Relaxed structures: F-43m CdSe(110) on P42/ncm AuBr(001)

2 cells of CdSe(110) on 3 of AuBr(001), with [1-10] along [100]; the film is strained by +2.7% and −3.2% in the plane and −0.3% along its normal. The learned potential PET-MAD placed the film on the substrate, for up to three pairs of terminations. DFT then relaxed up to 6 Å on each side of the interface, with the rest of the substrate held and the rest of the film rigid, and the same atoms of each slab alone.

The interface (18 Au, 18 Br, 22 Cd and 22 Se atoms), relaxed in r2SCAN+rVV10:
80
Lattice="4.1836 0 0 0 12.5509 0 0 0 56" pbc="T T F"
Br 0.002 2.089 7.474
Br 0.002 6.273 7.474
Br 0.002 10.457 7.474
Au 1.048 1.041 9.467
Au 3.141 3.131 9.469
Au 1.048 5.225 9.467
Au 3.141 7.314 9.469
Au 1.048 9.409 9.467
Au 3.141 11.498 9.469
Br 2.095 4.176 11.453
Br 2.095 8.36 11.453
Br 2.095 12.544 11.453
Br 0 2.092 13.756
Br 0 6.275 13.756
Br 0 10.459 13.756
Au 3.138 1.046 15.742
Au 1.046 3.138 15.742
Au 3.138 5.23 15.742
Au 1.046 7.321 15.742
Au 3.138 9.413 15.742
Au 1.046 11.505 15.742
Br 2.092 0 17.728
Br 2.092 4.184 17.728
Br 2.092 8.367 17.728
Br 0.078 1.968 20.003
Br 4.101 6.354 19.955
Br 4.131 10.484 20.176
Au 3.157 3.107 21.887
Au 1.003 5.234 21.862
Au 3.083 7.315 22.005
Au 1.068 1.025 22.081
Au 0.999 9.398 22.135
Au 3.123 11.511 22.198
Br 2.054 4.17 23.816
Br 2.057 8.255 24.058
Br 2.123 0.118 24.162
Se 4.134 10.065 26.594
Se 4.115 3.781 26.692
Cd 2.04 11.402 27.256
Cd 2.024 5.1 27.394
Cd 4.117 8.713 28.827
Cd 4.118 2.377 28.89
Se 2.026 0.768 28.998
Se 2.024 7.098 29.02
Se 4.105 3.903 31.088
Se 4.104 10.169 31.078
Cd 2.013 5.514 31.154
Cd 2.011 11.775 31.156
Se 2.007 0.797 33.264
Cd 4.099 2.403 33.265
Se 2.007 7.072 33.264
Cd 4.099 8.678 33.265
Se 4.099 3.935 35.419
Cd 2.007 5.54 35.42
Se 4.099 10.21 35.419
Cd 2.007 11.816 35.42
Se 2.007 0.797 37.574
Cd 4.099 2.403 37.575
Se 2.007 7.072 37.574
Cd 4.099 8.678 37.575
Se 4.099 3.935 39.729
Cd 2.007 5.54 39.73
Se 4.099 10.21 39.729
Cd 2.007 11.816 39.73
Se 2.007 0.797 41.884
Cd 4.099 2.403 41.885
Se 2.007 7.072 41.884
Cd 4.099 8.678 41.885
Cd 2.012 5.494 43.978
Cd 2.012 11.77 43.978
Se 4.102 3.887 44.076
Se 4.102 10.162 44.076
Se 2.014 0.783 46.123
Se 2.014 7.059 46.123
Cd 4.107 2.391 46.315
Cd 4.107 8.666 46.315
Cd 2.014 5.066 47.761
Cd 2.014 11.341 47.761
Se 4.106 3.782 48.525
Se 4.106 10.057 48.525

The strained slab of F-43m CdSe(110) alone (22 Cd and 22 Se atoms), relaxed in r2SCAN+rVV10:
44
Lattice="4.1836 0 0 0 12.5509 0 0 0 35.84" pbc="T T F"
Se 4.102 3.781 6.97
Se 4.088 10.058 6.97
Cd 2.011 5.066 7.734
Cd 1.995 11.343 7.735
Cd 4.099 2.392 9.18
Cd 4.086 8.666 9.178
Se 2.004 0.785 9.374
Se 1.994 7.061 9.374
Se 4.085 3.889 11.418
Se 4.091 10.163 11.418
Cd 1.994 5.495 11.517
Cd 2.002 11.77 11.517
Se 1.992 0.799 13.609
Cd 4.083 2.405 13.61
Se 1.992 7.075 13.609
Cd 4.083 8.681 13.61
Se 4.083 3.937 15.764
Cd 1.992 5.543 15.765
Se 4.083 10.213 15.764
Cd 1.992 11.818 15.765
Se 1.992 0.799 17.919
Cd 4.083 2.405 17.92
Se 1.992 7.075 17.919
Cd 4.083 8.681 17.92
Se 4.083 3.937 20.075
Cd 1.992 5.543 20.075
Se 4.083 10.213 20.075
Cd 1.992 11.818 20.075
Se 1.992 0.799 22.23
Cd 4.083 2.405 22.23
Se 1.992 7.075 22.23
Cd 4.083 8.681 22.23
Cd 1.997 5.497 24.323
Cd 1.997 11.772 24.323
Se 4.087 3.889 24.421
Se 4.087 10.165 24.421
Se 1.999 0.785 26.468
Se 1.999 7.061 26.468
Cd 4.092 2.393 26.66
Cd 4.092 8.669 26.66
Cd 1.999 5.068 28.106
Cd 1.999 11.344 28.106
Se 4.091 3.784 28.87
Se 4.091 10.06 28.87
